Relaxed crystal structures

Cs3GeF7 (P4/mbm), relaxed in r2SCAN:
{"group": "P4/mbm", "cell": {"a": 8.349, "c": 6.262}, "sites": [["Cs", "2a", 0, 0, 0], ["Cs", "4h", 0.1924, 0.6924, 0.5], ["Ge", "2d", 0, 0.5, 0], ["F", "2b", 0, 0, 0.5], ["F", "4g", 0.1527, 0.6527, 0], ["F", "8k", 0.3924, 0.8924, 0.2053]]}

Cs3TiF7 (P4/mbm), relaxed in r2SCAN:
{"group": "P4/mbm", "cell": {"a": 8.41, "c": 6.311}, "sites": [["Cs", "2a", 0, 0, 0], ["Cs", "4h", 0.191, 0.691, 0.5], ["Ti", "2d", 0, 0.5, 0], ["F", "2b", 0, 0, 0.5], ["F", "4g", 0.1573, 0.6573, 0], ["F", "8k", 0.3898, 0.8898, 0.2123]]}

Rb3HfF7 (P4/mbm), relaxed in r2SCAN:
{"group": "P4/mbm", "cell": {"a": 8.231, "c": 6.106}, "sites": [["Rb", "2a", 0, 0, 0], ["Rb", "4h", 0.1907, 0.6907, 0.5], ["Hf", "2d", 0, 0.5, 0], ["F", "2b", 0, 0, 0.5], ["F", "4g", 0.1715, 0.6715, 0], ["F", "8k", 0.3829, 0.8829, 0.2387]]}

K3ThF7 (P4/mbm), relaxed in r2SCAN:
{"group": "P4/mbm", "cell": {"a": 7.914, "c": 6.53}, "sites": [["K", "2a", 0, 0, 0], ["K", "4h", 0.1888, 0.6888, 0.5], ["Th", "2d", 0, 0.5, 0], ["F", "2b", 0, 0, 0.5], ["F", "4g", 0.1993, 0.6993, 0], ["F", "8k", 0.3786, 0.8786, 0.2691]]}

Cs2RbHfF7 (P4/mbm), relaxed in r2SCAN:
{"group": "P4/mbm", "cell": {"a": 8.424, "c": 6.488}, "sites": [["Rb", "2a", 0, 0, 0], ["Cs", "4h", 0.1902, 0.6902, 0.5], ["Hf", "2d", 0, 0.5, 0], ["F", "2b", 0, 0, 0.5], ["F", "4g", 0.1679, 0.6679, 0], ["F", "8k", 0.3842, 0.8842, 0.2228]]}

CsRb2HfF7 (P4/mbm), relaxed in r2SCAN:
{"group": "P4/mbm", "cell": {"a": 8.371, "c": 6.109}, "sites": [["Cs", "2a", 0, 0, 0], ["Rb", "4h", 0.1927, 0.6927, 0.5], ["Hf", "2d", 0, 0.5, 0], ["F", "2b", 0, 0, 0.5], ["F", "4g", 0.1686, 0.6686, 0], ["F", "8k", 0.3843, 0.8843, 0.2383]]}

Rb3ZrF7 (P4/mbm), relaxed in r2SCAN:
{"group": "P4/mbm", "cell": {"a": 8.242, "c": 6.122}, "sites": [["Rb", "2a", 0, 0, 0], ["Rb", "4h", 0.1905, 0.6905, 0.5], ["Zr", "2d", 0, 0.5, 0], ["F", "2b", 0, 0, 0.5], ["F", "4g", 0.1724, 0.6724, 0], ["F", "8k", 0.3827, 0.8827, 0.2403]]}

CsBa2CaF7 (P4/mbm), relaxed in r2SCAN:
{"group": "P4/mbm", "cell": {"a": 7.988, "c": 6.298}, "sites": [["Cs", "2a", 0, 0, 0], ["Ba", "4h", 0.1778, 0.6778, 0.5], ["Ca", "2d", 0, 0.5, 0], ["F", "2b", 0, 0, 0.5], ["F", "4g", 0.1901, 0.6901, 0], ["F", "8k", 0.3799, 0.8799, 0.29]]}

CsRb2UF7 (P4/mbm), relaxed in r2SCAN:
{"group": "P4/mbm", "cell": {"a": 8.509, "c": 6.328}, "sites": [["Cs", "2a", 0, 0, 0], ["Rb", "4h", 0.1923, 0.6923, 0.5], ["U", "2d", 0, 0.5, 0], ["F", "2b", 0, 0, 0.5], ["F", "4g", 0.1828, 0.6828, 0], ["F", "8k", 0.3823, 0.8823, 0.2576]]}
